Relaxed structures from a DFT study of H on Se's site in free-standing monolayer 1T-ZrSe2

They can include metastable forms and reference structures, such as a clean host or a free molecule. Learned potentials proposed many of the starting structures, and made any amorphous part.

A slab (HSe71Zr36, charge +2, net moment 1 μB), relaxed in r2SCAN+rVV10:
108
Lattice="22.7573 0 0 -11.3786 19.7084 0 0 0 19" pbc="T T F"
Se 1.937 1.071 7.795
Se 20.815 1.071 7.8
Se -0.002 4.431 7.801
Se 3.827 4.402 7.899
Se 18.928 4.401 7.903
Se 11.377 17.481 7.899
Se 5.721 1.112 7.962
Se 9.489 1.107 8.027
Se 13.266 1.108 8.028
Se 17.033 1.11 7.965
Se 7.587 4.387 8.028
Se 15.169 4.389 8.031
Se -1.928 7.687 7.967
Se 1.924 7.687 7.965
Se 5.695 7.663 8.028
Se 17.059 7.662 8.033
Se 7.594 10.945 8.05
Se -3.808 10.951 8.03
Se -0.003 10.958 8.009
Se 3.805 10.952 8.027
Se -5.697 14.221 8.029
Se -1.901 14.233 8.028
Se 1.896 14.233 8.027
Se 5.693 14.222 8.026
Se 9.487 14.228 8.027
Se 13.269 14.23 8.029
Se -7.585 17.483 7.963
Se -3.788 17.516 8.006
Se -0.002 17.522 8.027
Se 3.784 17.516 8.007
Se 7.58 17.485 7.963
Se 11.379 4.391 8.052
Se 9.487 7.668 8.066
Se 13.271 7.667 8.07
Se 11.379 10.945 8.067
Se 15.162 10.945 8.054
Zr 1.922 3.304 9.273
Zr 20.831 3.301 9.279
Zr 11.377 19.683 9.28
Zr 3.786 0.006 9.448
Zr 18.965 0.003 9.457
Zr 0.002 6.57 9.457
Zr 11.376 0 9.596
Zr 5.694 3.272 9.567
Zr 9.482 3.285 9.607
Zr 13.27 3.285 9.608
Zr 17.057 3.272 9.566
Zr -3.784 6.583 9.571
Zr 3.787 6.584 9.569
Zr 7.582 6.567 9.611
Zr 11.379 6.571 9.64
Zr 15.177 6.568 9.623
Zr -5.692 9.857 9.609
Zr -1.893 9.858 9.569
Zr 1.889 9.859 9.565
Zr 5.69 9.858 9.606
Zr 9.481 9.855 9.639
Zr 13.273 9.855 9.641
Zr -7.586 13.14 9.611
Zr -3.794 13.142 9.599
Zr -0.002 13.142 9.592
Zr 3.79 13.141 9.597
Zr 7.584 13.139 9.605
Zr 11.376 13.145 9.613
Zr -9.473 16.425 9.565
Zr -5.687 16.431 9.565
Zr -1.896 16.423 9.59
Zr 1.893 16.424 9.591
Zr 5.683 16.429 9.564
Zr 9.466 16.427 9.563
Zr -3.796 19.701 9.567
Zr 3.792 19.703 9.567
H 0 2.183 9.938
Se 3.65 2.207 11.002
Se 19.104 2.208 11.006
Se -1.842 5.343 11.006
Se 1.84 5.343 11.004
Se -9.57 18.732 11.002
Se 9.566 18.726 11.004
Se 7.544 2.186 11.145
Se 15.21 2.185 11.146
Se 5.648 5.452 11.136
Se 17.107 5.45 11.14
Se -3.77 8.728 11.149
Se 0 8.701 11.097
Se 3.768 8.729 11.144
Se 3.803 15.34 11.15
Se -7.604 15.369 11.145
Se 7.599 15.367 11.143
Se 11.377 15.377 11.135
Se -5.743 18.645 11.092
Se 5.739 18.643 11.095
Se 11.377 2.188 11.171
Se 9.467 5.466 11.185
Se 13.286 5.464 11.188
Se 7.57 8.753 11.184
Se 11.376 8.76 11.205
Se 15.186 8.755 11.189
Se -5.689 12.046 11.173
Se -1.896 12.03 11.152
Se 1.892 12.03 11.151
Se 5.686 12.046 11.169
Se 9.479 12.062 11.184
Se 13.275 12.062 11.186
Se -3.807 15.341 11.151
Se -0.003 15.331 11.158
Se -1.914 18.62 11.15
Se 1.908 18.62 11.151

A slab (HSe71Zr36, charge +1), relaxed in r2SCAN+rVV10:
108
Lattice="22.7573 0 0 -11.3786 19.7084 0 0 0 19" pbc="T T F"
Se 1.943 1.066 7.793
Se 20.821 1.064 7.784
Se 0.006 4.427 7.78
Se 3.835 4.401 7.903
Se 18.925 4.402 7.881
Se 11.381 17.473 7.914
Se 5.72 1.114 7.974
Se 9.486 1.11 8.033
Se 13.265 1.109 8.024
Se 17.036 1.11 7.954
Se 7.585 4.391 8.044
Se 15.168 4.391 8.025
Se -1.927 7.684 7.951
Se 1.934 7.682 7.96
Se 5.7 7.66 8.044
Se 17.056 7.662 8.025
Se 3.814 10.948 8.033
Se -3.811 10.952 8.024
Se 0.003 10.956 8
Se -5.703 14.222 8.038
Se -1.9 14.233 8.027
Se 1.902 14.231 8.026
Se 5.703 14.218 8.037
Se -7.588 17.481 7.979
Se -3.791 17.516 8.014
Se -0.001 17.521 8.026
Se 3.79 17.512 8.004
Se 7.591 17.476 7.969
Se 11.375 4.394 8.058
Se 9.483 7.67 8.086
Se 13.267 7.67 8.078
Se 7.598 10.944 8.07
Se 11.376 10.949 8.09
Se 15.157 10.948 8.062
Se 9.493 14.228 8.053
Se 13.264 14.231 8.053
Zr 20.827 3.302 9.246
Zr 1.926 3.299 9.262
Zr 11.382 19.681 9.273
Zr 18.968 0.004 9.443
Zr 0.001 6.565 9.437
Zr 3.793 0.001 9.46
Zr 11.38 -0.001 9.591
Zr 5.696 3.27 9.58
Zr 9.484 3.286 9.615
Zr 13.271 3.285 9.604
Zr 17.056 3.272 9.554
Zr -3.785 6.584 9.555
Zr 3.785 6.582 9.576
Zr 7.581 6.567 9.634
Zr 15.175 6.569 9.618
Zr -5.691 9.857 9.604
Zr -1.889 9.855 9.552
Zr 1.89 9.855 9.558
Zr 5.691 9.856 9.62
Zr -7.585 13.138 9.624
Zr -3.791 13.139 9.595
Zr 0.001 13.14 9.585
Zr 3.792 13.139 9.598
Zr 7.586 13.139 9.625
Zr 11.377 13.146 9.644
Zr -9.469 16.426 9.587
Zr -5.684 16.427 9.575
Zr -1.894 16.421 9.59
Zr 1.895 16.422 9.586
Zr 5.685 16.428 9.566
Zr 9.467 16.429 9.584
Zr -3.792 19.7 9.572
Zr 3.795 19.701 9.555
Zr 11.379 6.572 9.651
Zr 9.483 9.854 9.66
Zr 13.272 9.855 9.654
H 0.002 2.185 9.928
Se 3.64 2.209 11.005
Se 19.115 2.211 10.985
Se -1.838 5.335 10.982
Se 1.829 5.337 10.995
Se -9.574 18.742 11.01
Se 9.567 18.742 11.004
Se 15.219 2.183 11.135
Se 5.642 5.45 11.147
Se 17.115 5.447 11.125
Se -3.762 8.722 11.134
Se -0.002 8.694 11.08
Se 3.76 8.725 11.148
Se -1.892 12.023 11.142
Se 1.891 12.025 11.145
Se 3.805 15.341 11.148
Se -5.743 18.646 11.1
Se -1.909 18.619 11.149
Se 1.915 18.621 11.142
Se 5.743 18.65 11.086
Se 7.544 2.183 11.153
Se 11.384 2.185 11.169
Se 9.471 5.461 11.196
Se 13.293 5.46 11.186
Se 7.566 8.753 11.201
Se 11.381 8.757 11.22
Se 15.194 8.75 11.188
Se -5.681 12.041 11.173
Se 5.682 12.046 11.18
Se 9.476 12.061 11.206
Se 13.282 12.058 11.203
Se -3.802 15.337 11.151
Se 0.002 15.327 11.153
Se -7.599 15.369 11.16
Se 7.597 15.373 11.156
Se 11.378 15.382 11.157

A slab (HSe71Zr36, net moment 1 μB), relaxed in r2SCAN+rVV10:
108
Lattice="22.7573 0 0 -11.3786 19.7084 0 0 0 19" pbc="T T F"
Se 1.946 1.066 7.785
Se 20.816 1.066 7.786
Se 0.003 4.433 7.785
Se 3.829 4.399 7.885
Se 18.931 4.4 7.878
Se 11.38 17.477 7.887
Se 5.723 1.111 7.958
Se 9.49 1.11 8.023
Se 13.266 1.109 8.019
Se 17.036 1.109 7.952
Se 7.589 4.392 8.03
Se 11.378 4.393 8.044
Se 15.17 4.392 8.023
Se -1.925 7.685 7.951
Se 1.93 7.683 7.955
Se 5.702 7.66 8.03
Se 17.057 7.661 8.024
Se 3.812 10.949 8.023
Se 7.598 10.943 8.048
Se 15.16 10.945 8.046
Se -3.809 10.95 8.02
Se 0.002 10.955 7.992
Se -5.699 14.219 8.025
Se -1.899 14.232 8.018
Se 1.902 14.231 8.019
Se 5.7 14.219 8.025
Se 9.493 14.225 8.033
Se 13.266 14.226 8.033
Se -7.583 17.482 7.96
Se -3.788 17.515 7.996
Se 0.001 17.522 8.018
Se 3.79 17.514 7.993
Se 7.587 17.481 7.958
Se 9.487 7.668 8.073
Se 13.271 7.667 8.07
Se 11.379 10.945 8.074
Zr 1.925 3.298 9.264
Zr 20.831 3.302 9.257
Zr 11.383 19.678 9.267
Zr 3.793 0.001 9.45
Zr 18.969 0.005 9.446
Zr 0 6.565 9.444
Zr 11.38 -0.002 9.585
Zr 5.696 3.271 9.56
Zr 9.484 3.286 9.606
Zr 13.272 3.286 9.6
Zr 17.058 3.271 9.554
Zr -3.784 6.584 9.555
Zr 3.785 6.581 9.562
Zr 7.581 6.567 9.62
Zr 11.38 6.572 9.641
Zr 15.177 6.568 9.616
Zr -5.692 9.857 9.6
Zr -1.89 9.856 9.552
Zr 1.892 9.855 9.554
Zr 5.693 9.855 9.606
Zr 9.485 9.853 9.644
Zr 13.273 9.854 9.642
Zr -7.585 13.137 9.61
Zr -3.791 13.14 9.587
Zr 0.002 13.14 9.58
Zr 3.794 13.139 9.589
Zr 7.587 13.137 9.608
Zr 11.378 13.145 9.624
Zr -9.469 16.424 9.562
Zr -5.685 16.427 9.559
Zr -1.895 16.423 9.58
Zr 1.896 16.422 9.579
Zr 5.687 16.428 9.557
Zr 9.468 16.427 9.564
Zr -3.792 19.703 9.559
Zr 3.795 19.702 9.553
H 0.006 2.186 9.922
Se 3.646 2.205 10.996
Se 19.112 2.207 10.99
Se -1.837 5.339 10.989
Se 1.835 5.339 10.993
Se -9.569 18.735 10.997
Se 9.569 18.735 10.995
Se 7.542 2.183 11.147
Se 15.218 2.183 11.141
Se 5.646 5.449 11.134
Se 17.113 5.448 11.127
Se -3.763 8.724 11.141
Se 0 8.698 11.081
Se 3.764 8.724 11.146
Se -1.892 12.027 11.138
Se 1.894 12.027 11.139
Se -3.803 15.338 11.141
Se 3.806 15.34 11.14
Se -7.6 15.371 11.149
Se 7.602 15.372 11.148
Se 11.38 15.379 11.137
Se -5.742 18.644 11.087
Se -1.91 18.618 11.14
Se 1.913 18.619 11.138
Se 5.742 18.646 11.083
Se 11.381 2.182 11.163
Se 9.469 5.461 11.186
Se 13.291 5.46 11.183
Se 7.568 8.753 11.188
Se 11.38 8.758 11.215
Se 15.193 8.752 11.183
Se -5.681 12.045 11.165
Se 5.683 12.047 11.167
Se 9.478 12.063 11.19
Se 13.28 12.061 11.189
Se 0.001 15.328 11.15

A slab (HSe71Zr36, charge +1), relaxed in HSE06:
108
Lattice="22.7534 0 0 -11.3767 19.705 0 0 0 19" pbc="T T F"
Se 1.939 1.07 7.768
Se 20.804 1.074 7.785
Se -0.008 4.437 7.788
Se 5.726 1.117 7.949
Se 3.834 4.406 7.887
Se 18.916 4.406 7.919
Se -7.583 17.473 7.948
Se 11.374 17.468 7.884
Se 9.494 1.115 8.031
Se 13.268 1.118 8.046
Se 17.027 1.122 7.979
Se 7.593 4.394 8.04
Se -1.937 7.683 7.984
Se 1.927 7.685 7.968
Se 5.703 7.659 8.042
Se -3.813 10.94 8.049
Se 3.81 10.946 8.037
Se -0.004 10.952 8.018
Se -5.698 14.209 8.031
Se -1.899 14.226 8.031
Se 1.898 14.229 8.032
Se 5.698 14.217 8.034
Se 9.49 14.221 8.037
Se 13.264 14.217 8.036
Se -3.783 17.511 7.998
Se 0.003 17.521 8.029
Se 3.786 17.516 8.013
Se 7.581 17.479 7.963
Se 11.383 4.396 8.081
Se 15.168 4.395 8.069
Se 9.492 7.664 8.097
Se 13.273 7.662 8.112
Se 17.052 7.655 8.071
Se 7.599 10.938 8.068
Se 11.381 10.936 8.095
Se 15.159 10.933 8.08
Zr 1.93 3.304 9.242
Zr 11.377 19.669 9.243
Zr 20.823 3.303 9.266
Zr 3.79 0.002 9.423
Zr 18.964 0.003 9.448
Zr 0.001 6.565 9.453
Zr -5.682 16.425 9.549
Zr -3.792 19.697 9.549
Zr 11.377 -0.002 9.595
Zr 5.699 3.269 9.556
Zr 9.484 3.285 9.617
Zr 13.268 3.285 9.636
Zr 17.053 3.27 9.593
Zr -3.784 6.585 9.597
Zr 3.786 6.585 9.565
Zr 7.58 6.566 9.635
Zr -5.691 9.856 9.637
Zr -1.889 9.856 9.579
Zr 1.889 9.856 9.568
Zr 5.691 9.856 9.615
Zr -7.583 13.134 9.616
Zr -3.791 13.138 9.598
Zr 0 13.139 9.593
Zr 3.791 13.138 9.595
Zr 7.584 13.134 9.612
Zr 11.376 13.143 9.631
Zr -9.464 16.42 9.553
Zr -1.894 16.42 9.583
Zr 1.894 16.42 9.59
Zr 5.682 16.426 9.564
Zr 9.464 16.421 9.559
Zr 3.793 19.697 9.574
Zr 11.377 6.571 9.673
Zr 15.174 6.566 9.666
Zr 9.483 9.851 9.66
Zr 13.27 9.852 9.671
H 0.001 2.185 9.905
Se 3.639 2.202 10.973
Se 19.12 2.2 11.002
Se -1.827 5.328 11.004
Se 1.839 5.327 10.986
Se -9.569 18.736 10.973
Se 9.577 18.733 10.983
Se 7.534 2.177 11.135
Se 5.639 5.442 11.133
Se 0.004 8.693 11.095
Se 3.764 8.721 11.144
Se 1.894 12.027 11.147
Se -3.808 15.344 11.138
Se 3.806 15.338 11.145
Se -7.6 15.377 11.133
Se 7.603 15.371 11.139
Se 11.379 15.385 11.128
Se -5.747 18.644 11.067
Se -1.918 18.616 11.138
Se 1.909 18.613 11.148
Se 5.747 18.639 11.09
Se 11.37 2.179 11.18
Se 15.213 2.175 11.163
Se 17.115 5.444 11.167
Se 9.461 5.456 11.202
Se 13.282 5.457 11.218
Se -3.759 8.727 11.166
Se 7.563 8.753 11.197
Se 11.373 8.761 11.232
Se 15.187 8.758 11.219
Se -1.893 12.031 11.152
Se 5.685 12.046 11.171
Se -5.684 12.054 11.18
Se 9.475 12.065 11.194
Se 13.277 12.069 11.199
Se -0.002 15.329 11.151

A slab (HSe71Zr36, net moment 1 μB), relaxed in HSE06:
108
Lattice="22.7534 0 0 -11.3767 19.705 0 0 0 19" pbc="T T F"
Se 1.947 1.07 7.793
Se 20.806 1.073 7.801
Se -0.002 4.434 7.813
Se 3.823 4.398 7.897
Se 18.928 4.399 7.907
Se 11.377 17.479 7.881
Se 5.724 1.111 7.965
Se 9.49 1.107 8.033
Se 13.265 1.108 8.038
Se 17.03 1.113 7.975
Se 7.586 4.389 8.035
Se 15.17 4.39 8.045
Se -1.927 7.682 7.983
Se 1.924 7.682 7.978
Se 5.696 7.656 8.036
Se 17.057 7.656 8.047
Se -3.805 10.945 8.041
Se 3.805 10.946 8.036
Se 7.592 10.94 8.045
Se 15.163 10.94 8.049
Se -0.001 10.952 8.017
Se -5.693 14.216 8.031
Se -1.897 14.228 8.037
Se 1.897 14.229 8.036
Se 5.694 14.219 8.031
Se 9.489 14.225 8.027
Se 13.266 14.224 8.027
Se -7.579 17.48 7.96
Se -3.784 17.512 8.006
Se 0.001 17.518 8.035
Se 3.786 17.514 8.01
Se 7.58 17.483 7.965
Se 11.378 4.388 8.051
Se 9.484 7.663 8.071
Se 13.273 7.662 8.076
Se 11.378 10.942 8.068
Zr 1.928 3.3 9.281
Zr 20.823 3.303 9.287
Zr 11.379 19.672 9.264
Zr 3.789 0.002 9.451
Zr 18.967 0.005 9.459
Zr 0.001 6.562 9.471
Zr 11.377 -0.001 9.597
Zr 5.696 3.27 9.565
Zr 9.483 3.286 9.608
Zr 13.269 3.286 9.614
Zr 17.054 3.271 9.578
Zr -3.785 6.583 9.582
Zr 3.786 6.581 9.571
Zr 7.579 6.565 9.62
Zr 11.377 6.572 9.639
Zr 15.174 6.566 9.632
Zr -5.692 9.855 9.614
Zr -1.89 9.853 9.579
Zr 1.891 9.852 9.575
Zr 5.692 9.854 9.607
Zr 9.483 9.851 9.633
Zr 13.27 9.852 9.636
Zr -7.584 13.135 9.605
Zr -3.791 13.137 9.598
Zr 0.001 13.137 9.599
Zr 3.793 13.137 9.596
Zr 7.585 13.134 9.601
Zr 11.376 13.144 9.613
Zr -9.466 16.421 9.553
Zr -5.686 16.425 9.561
Zr -1.895 16.42 9.593
Zr 1.896 16.42 9.595
Zr 5.686 16.426 9.565
Zr 9.466 16.423 9.555
Zr -3.793 19.7 9.565
Zr 3.795 19.7 9.573
H 0.007 2.179 9.927
Se 3.649 2.202 11.002
Se 19.107 2.202 11.011
Se -1.837 5.337 11.015
Se 1.839 5.336 11.009
Se -9.568 18.73 10.991
Se 9.572 18.729 10.994
Se 7.541 2.183 11.149
Se 5.649 5.448 11.136
Se 17.105 5.449 11.148
Se 0.001 8.697 11.103
Se -3.807 15.338 11.146
Se 3.808 15.336 11.147
Se -7.604 15.369 11.142
Se 7.606 15.367 11.143
Se 11.378 15.376 11.125
Se -5.742 18.64 11.087
Se -1.912 18.617 11.147
Se 5.743 18.639 11.093
Se 11.375 2.184 11.17
Se 15.211 2.183 11.158
Se 9.467 5.462 11.183
Se 13.283 5.462 11.189
Se -3.767 8.725 11.162
Se 3.769 8.722 11.154
Se 7.57 8.753 11.181
Se 11.376 8.759 11.207
Se 15.183 8.755 11.189
Se -5.686 12.047 11.169
Se -1.895 12.028 11.154
Se 1.896 12.027 11.152
Se 5.687 12.045 11.164
Se 9.478 12.061 11.176
Se 13.275 12.061 11.178
Se 0 15.328 11.163
Se 1.91 18.616 11.151

A slab (HSe71Zr36, charge -1), relaxed in r2SCAN+rVV10:
108
Lattice="22.7573 0 0 -11.3786 19.7084 0 0 0 19" pbc="T T F"
Se 1.948 1.066 7.794
Se 20.814 1.067 7.795
Se 0.002 4.436 7.796
Se 3.823 4.397 7.878
Se 18.937 4.397 7.877
Se 11.38 17.485 7.878
Se 5.721 1.108 7.957
Se 9.491 1.107 8.019
Se 13.268 1.107 8.018
Se 17.039 1.108 7.955
Se 7.588 4.39 8.021
Se 11.379 4.389 8.029
Se 15.172 4.391 8.02
Se -1.921 7.685 7.956
Se 1.925 7.684 7.956
Se 5.7 7.66 8.022
Se 17.06 7.66 8.02
Se 7.596 10.944 8.03
Se 15.165 10.946 8.029
Se -3.806 10.952 8.019
Se 0.002 10.955 7.988
Se 3.809 10.95 8.019
Se -5.695 14.221 8.02
Se -1.899 14.233 8.018
Se 1.901 14.232 8.018
Se 5.697 14.221 8.019
Se 9.492 14.228 8.022
Se 13.268 14.228 8.022
Se -7.58 17.486 7.957
Se -3.787 17.517 7.99
Se 0.001 17.523 8.018
Se 3.79 17.515 7.989
Se 7.584 17.485 7.957
Se 9.486 7.666 8.057
Se 13.275 7.666 8.057
Se 11.38 10.947 8.058
Zr 1.923 3.299 9.276
Zr 20.835 3.301 9.274
Zr 11.383 19.679 9.276
Zr 3.791 0.003 9.459
Zr 18.97 0.003 9.456
Zr 0.002 6.566 9.457
Zr 7.585 -0.002 9.558
Zr 11.38 0 9.585
Zr 5.694 3.273 9.556
Zr 9.484 3.287 9.6
Zr 13.274 3.287 9.596
Zr 17.062 3.272 9.555
Zr -3.782 6.582 9.556
Zr 3.786 6.58 9.558
Zr 7.581 6.566 9.608
Zr 11.381 6.572 9.627
Zr 15.179 6.566 9.609
Zr -5.692 9.855 9.596
Zr -1.892 9.855 9.555
Zr 1.894 9.854 9.557
Zr 5.693 9.855 9.598
Zr 9.485 9.852 9.628
Zr 13.274 9.853 9.627
Zr -7.585 13.138 9.602
Zr -3.791 13.141 9.587
Zr 0.001 13.14 9.58
Zr 3.795 13.139 9.586
Zr 7.588 13.137 9.598
Zr 11.379 13.145 9.609
Zr -9.47 16.425 9.555
Zr -5.688 16.428 9.556
Zr -1.896 16.424 9.581
Zr 1.897 16.424 9.58
Zr 5.689 16.428 9.557
Zr 9.469 16.427 9.559
Zr 3.796 19.706 9.555
H 0.005 2.19 9.932
Se 3.652 2.206 11.002
Se 19.107 2.206 11.001
Se -1.838 5.344 11.001
Se 1.839 5.344 11.002
Se -9.566 18.731 11.002
Se 9.567 18.73 11.002
Se 15.216 2.186 11.149
Se 5.652 5.452 11.13
Se 17.109 5.452 11.128
Se -3.766 8.724 11.149
Se 0.001 8.701 11.088
Se -1.893 12.029 11.14
Se 1.896 12.029 11.14
Se -3.804 15.338 11.141
Se 3.806 15.338 11.14
Se 11.38 15.374 11.13
Se -5.74 18.643 11.09
Se -1.909 18.62 11.141
Se 1.912 18.62 11.14
Se 5.741 18.644 11.088
Se 7.543 2.186 11.151
Se 11.381 2.184 11.16
Se 9.47 5.465 11.176
Se 13.29 5.464 11.176
Se 3.768 8.724 11.15
Se 7.571 8.753 11.177
Se 11.38 8.759 11.206
Se 15.189 8.753 11.176
Se -5.682 12.047 11.161
Se 5.685 12.047 11.16
Se 9.481 12.061 11.177
Se 13.278 12.06 11.177
Se 0.002 15.329 11.156
Se -7.602 15.37 11.151
Se 7.605 15.369 11.151

A slab (HSe71Zr36, charge -2, net moment 1 μB), relaxed in r2SCAN+rVV10:
108
Lattice="22.7573 0 0 -11.3786 19.7084 0 0 0 19" pbc="T T F"
Se 1.944 1.069 7.798
Se 20.819 1.069 7.796
Se 0.004 4.432 7.795
Se 3.821 4.396 7.887
Se 18.939 4.397 7.882
Se 11.38 17.489 7.889
Se 5.721 1.11 7.955
Se 9.49 1.109 8.015
Se 13.269 1.108 8.012
Se 17.04 1.109 7.953
Se 7.587 4.392 8.018
Se 11.379 4.391 8.031
Se 15.173 4.391 8.014
Se -1.921 7.685 7.952
Se 1.927 7.684 7.954
Se 5.7 7.661 8.022
Se 17.06 7.661 8.014
Se 7.595 10.947 8.038
Se 15.164 10.948 8.033
Se -3.805 10.952 8.012
Se 0.003 10.957 7.992
Se 3.81 10.95 8.017
Se -5.696 14.223 8.018
Se -1.897 14.233 8.013
Se 1.902 14.233 8.017
Se 5.699 14.222 8.018
Se 9.493 14.23 8.026
Se 13.267 14.23 8.022
Se -7.582 17.487 7.957
Se -3.787 17.517 7.993
Se 0.002 17.522 8.012
Se 3.79 17.516 7.993
Se 7.586 17.485 7.957
Se 9.485 7.668 8.055
Se 13.273 7.668 8.054
Se 11.38 10.949 8.057
Zr 1.926 3.299 9.288
Zr 20.836 3.301 9.282
Zr 11.383 19.68 9.289
Zr 3.793 0.003 9.461
Zr 18.97 0.004 9.458
Zr 0.003 6.566 9.456
Zr 11.381 -0.001 9.584
Zr 5.699 3.274 9.558
Zr 9.486 3.287 9.599
Zr 13.273 3.287 9.595
Zr 17.061 3.274 9.554
Zr -3.784 6.583 9.554
Zr 3.789 6.58 9.56
Zr 7.583 6.567 9.613
Zr 11.381 6.573 9.626
Zr 15.179 6.568 9.608
Zr -5.689 9.857 9.595
Zr -1.89 9.856 9.555
Zr 1.895 9.854 9.558
Zr 5.694 9.855 9.603
Zr 9.486 9.853 9.631
Zr 13.275 9.854 9.627
Zr -7.583 13.138 9.602
Zr -3.79 13.141 9.585
Zr 0.003 13.14 9.581
Zr 3.795 13.14 9.589
Zr 7.589 13.137 9.605
Zr 11.38 13.146 9.617
Zr -9.467 16.424 9.562
Zr -5.685 16.428 9.559
Zr -1.894 16.424 9.582
Zr 1.898 16.424 9.582
Zr 5.689 16.428 9.561
Zr 9.471 16.426 9.563
Zr -3.792 19.705 9.558
Zr 3.797 19.705 9.556
H 0.005 2.189 9.944
Se 3.655 2.205 11.013
Se 19.107 2.207 11.008
Se -1.837 5.346 11.007
Se 1.841 5.346 11.01
Se -9.562 18.73 11.014
Se 9.568 18.73 11.011
Se 7.548 2.185 11.149
Se 15.217 2.186 11.145
Se 5.653 5.451 11.14
Se 17.111 5.452 11.131
Se -3.764 8.725 11.145
Se 0.002 8.702 11.094
Se -1.891 12.028 11.143
Se 1.896 12.028 11.148
Se -3.801 15.338 11.147
Se 3.808 15.339 11.149
Se 11.382 15.375 11.143
Se -5.734 18.642 11.095
Se -1.907 18.62 11.147
Se 1.914 18.62 11.143
Se 5.741 18.644 11.095
Se 11.382 2.185 11.165
Se 9.475 5.463 11.181
Se 13.291 5.463 11.18
Se 3.77 8.724 11.15
Se 7.573 8.754 11.187
Se 11.383 8.758 11.205
Se 15.192 8.754 11.18
Se -5.68 12.046 11.166
Se 5.687 12.046 11.169
Se 9.482 12.06 11.188
Se 13.283 12.059 11.184
Se 0.004 15.329 11.155
Se -7.598 15.368 11.151
Se 7.606 15.369 11.153

A slab (HSe71Zr36, charge +1), relaxed in rev-vdW-DF2:
108
Lattice="22.6628 0 0 -11.3314 19.6266 0 0 0 19" pbc="T T F"
Se 1.936 1.067 7.756
Se 20.73 1.066 7.75
Se 0.003 4.417 7.758
Se 5.699 1.119 7.935
Se 16.964 1.117 7.925
Se 3.822 4.389 7.883
Se 18.847 4.386 7.874
Se -1.926 7.649 7.933
Se 1.931 7.649 7.938
Se -7.559 17.404 7.932
Se 7.561 17.401 7.926
Se 11.333 17.39 7.871
Se 9.448 1.116 7.998
Se 13.211 1.115 7.993
Se 7.556 4.379 8.027
Se 11.329 4.382 8.044
Se 15.106 4.378 8.015
Se 5.681 7.627 8.03
Se 16.983 7.628 8.017
Se -3.801 10.899 7.998
Se 0.001 10.905 7.966
Se 3.803 10.896 8.003
Se 15.091 10.895 8.045
Se -5.684 14.156 7.999
Se -1.894 14.172 7.98
Se 1.894 14.17 7.979
Se 5.683 14.153 7.997
Se 9.456 14.16 8.023
Se 13.207 14.162 8.023
Se -3.776 17.445 7.964
Se 3.775 17.444 7.958
Se -0.001 17.452 7.978
Se 9.447 7.638 8.079
Se 13.211 7.638 8.071
Se 7.57 10.892 8.051
Se 11.33 10.896 8.079
Zr 11.332 19.586 9.244
Zr 1.92 3.29 9.256
Zr 20.748 3.287 9.253
Zr 3.773 0.003 9.428
Zr 18.891 0.003 9.419
Zr 0.001 6.537 9.431
Zr -1.88 9.816 9.545
Zr 1.88 9.816 9.548
Zr -5.659 16.361 9.544
Zr 5.659 16.361 9.537
Zr -3.778 19.618 9.544
Zr 3.78 19.618 9.535
Zr 11.332 -0.002 9.566
Zr 5.676 3.256 9.575
Zr 9.447 3.272 9.614
Zr 13.216 3.272 9.607
Zr 16.987 3.257 9.563
Zr 7.549 6.539 9.647
Zr 15.114 6.54 9.631
Zr -3.769 6.559 9.566
Zr 3.77 6.559 9.578
Zr -5.669 9.817 9.61
Zr 5.668 9.817 9.619
Zr -7.553 13.081 9.613
Zr -3.775 13.085 9.57
Zr 0 13.087 9.558
Zr 3.775 13.086 9.57
Zr 7.553 13.081 9.613
Zr 11.331 13.091 9.645
Zr -9.425 16.354 9.567
Zr -1.887 16.354 9.558
Zr 1.886 16.355 9.555
Zr 9.424 16.355 9.564
Zr 11.332 6.546 9.662
Zr 9.446 9.811 9.67
Zr 13.217 9.812 9.664
H -0.007 2.189 9.917
Se 3.621 2.192 11.009
Se 19.041 2.191 11
Se -1.823 5.311 11.005
Se 1.82 5.312 11.011
Se -9.534 18.664 11.002
Se 9.53 18.664 10.999
Se -0.001 8.662 11.091
Se -1.882 11.982 11.14
Se 1.882 11.983 11.141
Se -3.785 15.277 11.139
Se 0.001 15.266 11.14
Se 3.786 15.28 11.136
Se -1.902 18.537 11.138
Se 1.905 18.538 11.134
Se -5.72 18.567 11.088
Se 5.719 18.568 11.079
Se 7.511 2.163 11.16
Se 11.335 2.165 11.18
Se 15.156 2.163 11.15
Se 5.617 5.423 11.168
Se 9.431 5.432 11.221
Se 13.237 5.432 11.214
Se 17.045 5.423 11.154
Se -3.74 8.691 11.156
Se 3.739 8.694 11.164
Se 7.531 8.721 11.226
Se 11.334 8.721 11.25
Se 15.134 8.717 11.215
Se -5.652 12 11.182
Se 5.652 12.004 11.186
Se 9.432 12.018 11.223
Se 13.231 12.015 11.221
Se -7.563 15.313 11.157
Se 7.561 15.315 11.154
Se 11.331 15.323 11.159
